Relaxed structures: R-3 La4Ti3O12(01-12) on P63/mmc InSe(0001)

2 cells of La4Ti3O12(01-12) on 7 of InSe(0001), with [20-2-1] along [5-4-10]; the film is strained by −0.4% and −4.0% in the plane and +2.4% along its normal. The learned potential PET-MAD placed the film on the substrate, for up to three pairs of terminations. DFT then relaxed up to 6 Å on each side of the interface, with the rest of the substrate held and the rest of the film rigid, and the same atoms of each slab alone.

The interface (42 In, 32 La, 96 O, 42 Se and 24 Ti atoms), relaxed in r2SCAN+rVV10:
236
Lattice="-2.0128 10.4589 0 -8.0513 -6.9726 0 0 0 56" pbc="T T F"
Se -8.045 -4.643 6.822
Se -6.032 -1.156 6.822
Se -2.006 -1.156 6.822
Se -8.045 2.33 6.822
Se -4.019 2.33 6.822
Se -6.032 5.816 6.822
Se -2.006 5.816 6.822
In -8.045 -2.317 8.092
In -4.02 -2.317 8.092
In -6.033 1.17 8.092
In -2.007 1.17 8.092
In -8.045 4.656 8.092
In -4.02 4.656 8.092
In -2.007 8.142 8.092
In -8.051 -2.324 10.889
In -4.026 -2.324 10.889
In -6.038 1.162 10.889
In -2.013 1.162 10.889
In -8.051 4.648 10.889
In -4.026 4.648 10.889
In -2.013 8.135 10.889
Se -8.051 -4.648 12.157
Se -6.038 -1.162 12.157
Se -2.013 -1.162 12.157
Se -8.051 2.324 12.157
Se -4.026 2.324 12.157
Se -6.038 5.811 12.157
Se -2.013 5.811 12.157
Se -8.051 -2.324 15.286
Se -4.026 -2.324 15.286
Se -6.038 1.162 15.286
Se -2.013 1.162 15.286
Se -8.051 4.648 15.286
Se -4.026 4.648 15.286
Se -2.013 8.135 15.286
In -8.051 -4.648 16.554
In -6.038 -1.162 16.554
In -2.013 -1.162 16.554
In -8.051 2.324 16.554
In -4.026 2.324 16.554
In -6.038 5.811 16.554
In -2.013 5.811 16.554
In -8.051 -4.648 19.345
In -6.038 -1.162 19.345
In -2.013 -1.162 19.345
In -8.051 2.324 19.345
In -4.026 2.324 19.345
In -6.038 5.811 19.345
In -2.013 5.811 19.345
Se -8.051 -2.324 20.612
Se -4.026 -2.324 20.612
Se -6.038 1.162 20.612
Se -2.013 1.162 20.612
Se -8.051 4.648 20.612
Se -4.026 4.648 20.612
Se -2.013 8.135 20.612
Se -8.051 -4.648 23.741
Se -6.038 -1.162 23.741
Se -2.013 -1.162 23.741
Se -8.051 2.324 23.741
Se -4.026 2.324 23.741
Se -6.038 5.811 23.741
Se -2.013 5.811 23.741
In -8.044 -2.332 25.012
In -4.03 -2.322 24.987
In -6.034 1.166 25.042
In -2.01 1.168 25.032
In -8.063 4.639 25.007
In -4.033 4.645 24.978
In -2.01 8.144 24.998
In -4.066 4.572 27.741
In -7.991 -2.402 27.801
In -4.027 -2.34 27.759
In -2.028 1.229 27.848
In -8.103 4.608 27.793
In -1.966 8.239 27.776
In -6.038 1.218 27.871
Se -2.018 5.829 28.855
Se -2.031 -1.161 29.012
Se -6.068 5.783 29.001
Se -6.028 -1.169 29.067
Se -8.036 -4.663 29.159
Se -8.054 2.326 29.173
Se -4.015 2.359 29.176
O -8.168 -2.29 31.804
O -5.114 6.473 31.845
La -5.64 -3.568 31.895
O -5.229 1.291 31.897
La -2.596 5.13 31.95
O -2.172 10.034 31.888
La -2.141 -1.703 32.337
La -7.192 0.026 32.324
O -4.795 -1.509 32.396
O -1.801 7.232 32.402
O -7.573 -4.845 32.742
O -2.64 0.558 32.698
O -7.664 2.28 32.736
O -4.548 3.874 32.725
Ti -3.859 1.92 32.825
Ti -8.863 3.665 32.829
O -7.161 4.915 33.141
O -2.128 3.143 33.216
Ti -8.346 -3.308 33.448
Ti -5.332 5.424 33.441
O -6.557 -2.734 33.959
O -3.548 5.989 34.001
O -1.046 5.395 34.238
O -4.076 -3.336 34.273
Ti -4.979 -1.534 34.271
Ti -1.962 7.191 34.282
O -6.178 -0.101 34.406
O -3.138 8.636 34.431
O -4.162 1.896 34.64
O -9.178 3.655 34.646
La -1.478 0.697 34.799
La -6.516 2.415 34.828
O -3.482 -0.797 35.027
O -8.519 0.943 35.054
O -8.406 -3.925 35.388
O -5.414 4.764 35.373
La -6.066 -4.703 35.489
La -3.061 4.011 35.497
La -7.728 -1.196 36.191
La -4.704 7.524 36.192
O -5.434 -1.961 36.32
O -2.412 6.75 36.325
O -2.288 1.889 36.713
O -7.326 3.63 36.734
O -1.619 -0.761 37.025
La -4.3 0.447 36.961
O -6.638 0.972 37.023
La -9.345 2.201 36.964
O -7.634 -5.76 37.261
O -4.615 2.956 37.261
Ti -0.766 2.611 37.467
Ti -5.798 4.354 37.467
O -1.733 4.403 37.502
O -6.764 6.146 37.502
O -7.206 -3.207 37.994
O -4.187 5.509 37.994
Ti -5.385 -2.61 38.161
Ti -2.366 6.105 38.161
O -3.568 -2.011 38.33
O -8.6 -0.268 38.33
O -6.024 -0.905 38.822
O -3.005 7.81 38.822
Ti -1.952 -0.859 38.855
Ti -6.984 0.884 38.855
O -3.139 0.54 39.062
O -8.171 2.283 39.062
O -1.115 2.527 39.306
O -6.146 4.27 39.306
La -3.457 3.026 39.389
La -8.489 4.769 39.389
O -0.448 -0.139 39.654
O -5.48 1.604 39.654
O -5.298 -3.163 40.057
La -8.063 -2.282 40.115
O -2.279 5.553 40.057
La -5.044 6.434 40.115
La -4.679 -0.503 40.825
La -1.66 8.213 40.825
O -2.415 -1.362 40.887
O -7.447 0.381 40.887
O -7.267 -4.388 41.289
O -4.248 4.328 41.289
La -1.235 1.161 41.552
O -3.581 1.663 41.636
La -6.267 2.904 41.552
O -8.613 3.406 41.636
O -1.558 3.647 41.88
O -6.59 5.391 41.88
Ti -5.76 -3.67 42.086
O -6.726 -1.878 42.121
Ti -2.741 5.046 42.086
O -3.707 6.838 42.121
O -4.149 -2.515 42.613
O -9.181 -0.772 42.613
Ti -2.328 -1.918 42.78
Ti -7.36 -0.175 42.78
O -5.542 0.424 42.949
O -2.523 9.14 42.949
O -2.966 -0.214 43.442
O -7.998 1.53 43.442
Ti -3.927 1.576 43.474
Ti -8.959 3.319 43.474
O -8.133 -5.741 43.682
O -5.114 2.974 43.682
O -6.108 -3.754 43.925
O -3.089 4.962 43.925
La -8.451 -3.255 44.009
La -5.432 5.461 44.009
O -2.407 2.308 44.218
O -7.439 4.051 44.218
O -7.319 -0.816 44.626
O -4.3 7.9 44.626
La -5.028 -1.612 44.741
La -2.009 7.104 44.741
La -1.644 0.187 45.44
La -6.676 1.93 45.44
O -4.332 1.179 45.57
O -9.364 2.922 45.57
O -1.21 4.98 45.925
O -6.242 6.723 45.925
La -6.236 -5.209 46.147
La -3.217 3.507 46.147
O -0.537 2.272 46.272
O -5.569 4.015 46.272
O -6.556 -2.657 46.511
O -3.537 6.059 46.511
Ti -7.759 -1.239 46.668
O -3.688 -1.201 46.674
O -8.72 0.542 46.674
Ti -4.74 7.477 46.668
O -6.213 0.003 46.986
O -3.194 8.718 46.986
Ti -4.407 0.526 47.497
Ti -9.439 2.269 47.497
O -2.563 1.007 47.738
O -7.596 2.75 47.738
Ti -0.828 2.268 48.095
Ti -5.86 4.011 48.095
O -0.135 0.328 48.244
O -5.167 2.071 48.244
O -2.039 3.626 48.228
O -7.071 5.369 48.228
La -5.529 -2.834 48.593
O -7.93 -1.259 48.553
La -2.51 5.882 48.593
O -4.911 7.457 48.553
O -7.473 -4.057 48.91
O -4.453 4.659 48.91
La -2.109 -0.92 49.022
La -7.141 0.823 49.022
O -4.55 -0.502 49.142
O -9.582 1.241 49.142

The strained slab of R-3 La4Ti3O12(01-12) alone (32 La, 96 O and 24 Ti atoms), relaxed in r2SCAN+rVV10:
152
Lattice="-2.0128 10.4589 0 -8.0513 -6.9726 0 0 0 30.72" pbc="T T F"
O -8.192 -2.287 6.685
O -5.178 6.431 6.682
La -5.634 -3.598 6.809
La -2.61 5.118 6.809
O -5.278 1.289 6.888
O -2.262 10.003 6.897
La -7.229 0.019 7.244
La -2.204 -1.727 7.252
O -4.845 -1.51 7.272
O -1.821 7.204 7.273
O -7.583 -4.852 7.604
O -2.679 0.542 7.611
O -7.71 2.284 7.614
O -4.561 3.866 7.598
Ti -3.881 1.914 7.738
Ti -8.913 3.655 7.741
O -2.142 3.157 8.09
O -7.174 4.901 8.089
Ti -8.36 -3.314 8.326
Ti -5.341 5.402 8.322
O -6.56 -2.761 8.846
O -3.541 5.957 8.842
O -4.052 -3.32 9.118
O -9.086 -1.579 9.121
Ti -4.999 -1.54 9.162
Ti -1.978 7.176 9.162
O -6.197 -0.117 9.322
O -3.176 8.598 9.325
O -4.174 1.905 9.557
O -9.204 3.647 9.56
La -1.496 0.678 9.689
La -6.53 2.419 9.693
O -3.504 -0.803 9.92
O -8.536 0.939 9.925
O -8.426 -3.937 10.265
O -5.407 4.779 10.264
La -6.082 -4.707 10.388
La -3.064 4.01 10.388
La -7.739 -1.202 11.085
La -4.72 7.514 11.084
O -5.445 -1.987 11.201
O -2.427 6.727 11.201
O -2.298 1.882 11.608
O -7.33 3.625 11.611
La -4.316 0.452 11.847
La -9.351 2.195 11.848
O -1.627 -0.771 11.911
O -6.657 0.971 11.911
O -7.645 -5.766 12.149
O -4.626 2.95 12.149
Ti -0.777 2.605 12.356
Ti -5.809 4.349 12.356
O -1.743 4.397 12.39
O -6.775 6.14 12.39
O -7.217 -3.213 12.882
O -4.198 5.503 12.882
Ti -5.396 -2.616 13.049
Ti -2.377 6.1 13.049
O -3.579 -2.017 13.218
O -8.611 -0.274 13.218
O -6.035 -0.911 13.711
Ti -1.963 -0.865 13.744
Ti -6.995 0.878 13.744
O -3.015 7.804 13.711
O -3.15 0.534 13.951
O -8.182 2.277 13.951
O -1.125 2.521 14.194
O -6.157 4.264 14.194
La -3.468 3.02 14.278
La -8.5 4.763 14.278
O -0.459 -0.145 14.542
O -5.491 1.598 14.542
O -5.309 -3.169 14.945
O -2.29 5.547 14.945
La -8.074 -2.288 15.004
La -5.055 6.428 15.004
La -4.69 -0.509 15.713
La -1.671 8.207 15.713
O -2.426 -1.368 15.775
O -7.458 0.375 15.775
O -7.278 -4.394 16.177
O -4.259 4.322 16.177
La -1.246 1.155 16.44
La -6.278 2.898 16.44
O -3.592 1.657 16.525
O -8.624 3.4 16.525
O -1.568 3.641 16.769
O -6.6 5.385 16.769
Ti -5.771 -3.675 16.975
O -6.737 -1.884 17.01
Ti -2.752 5.04 16.975
O -3.718 6.832 17.01
O -4.16 -2.521 17.502
O -9.192 -0.778 17.502
Ti -2.339 -1.924 17.669
Ti -7.371 -0.181 17.669
O -5.553 0.418 17.838
O -2.534 9.134 17.838
O -2.977 -0.22 18.33
O -8.009 1.524 18.33
Ti -3.938 1.57 18.363
Ti -8.97 3.313 18.363
O -8.144 -5.747 18.57
O -5.125 2.969 18.57
O -6.119 -3.76 18.814
O -3.1 4.956 18.814
La -8.462 -3.261 18.897
La -5.443 5.455 18.897
O -2.418 2.302 19.107
O -7.45 4.045 19.107
O -7.33 -0.821 19.515
O -4.311 7.894 19.515
La -5.039 -1.618 19.63
La -2.02 7.098 19.63
La -1.655 0.181 20.329
La -6.687 1.925 20.329
O -4.343 1.173 20.459
O -9.375 2.916 20.459
O -1.22 4.974 20.813
O -6.253 6.717 20.813
La -6.247 -5.215 21.035
La -3.228 3.501 21.035
O -0.548 2.266 21.16
O -5.58 4.009 21.16
O -6.567 -2.663 21.399
O -3.548 6.053 21.399
Ti -7.77 -1.245 21.557
O -3.699 -1.207 21.563
O -8.73 0.536 21.563
Ti -4.751 7.471 21.557
O -6.224 -0.003 21.875
O -3.205 8.712 21.875
Ti -4.418 0.52 22.386
Ti -9.45 2.263 22.386
O -2.574 1.001 22.627
O -7.606 2.745 22.627
Ti -0.839 2.262 22.983
Ti -5.871 4.005 22.983
O -0.146 0.322 23.133
O -5.178 2.065 23.133
O -2.05 3.62 23.117
O -7.082 5.363 23.117
O -7.941 -1.264 23.442
O -4.922 7.451 23.442
La -5.54 -2.839 23.482
La -2.521 5.876 23.482
O -7.484 -4.063 23.798
O -4.464 4.653 23.798
La -2.12 -0.926 23.91
La -7.152 0.817 23.91
O -4.561 -0.508 24.031
O -9.593 1.235 24.031
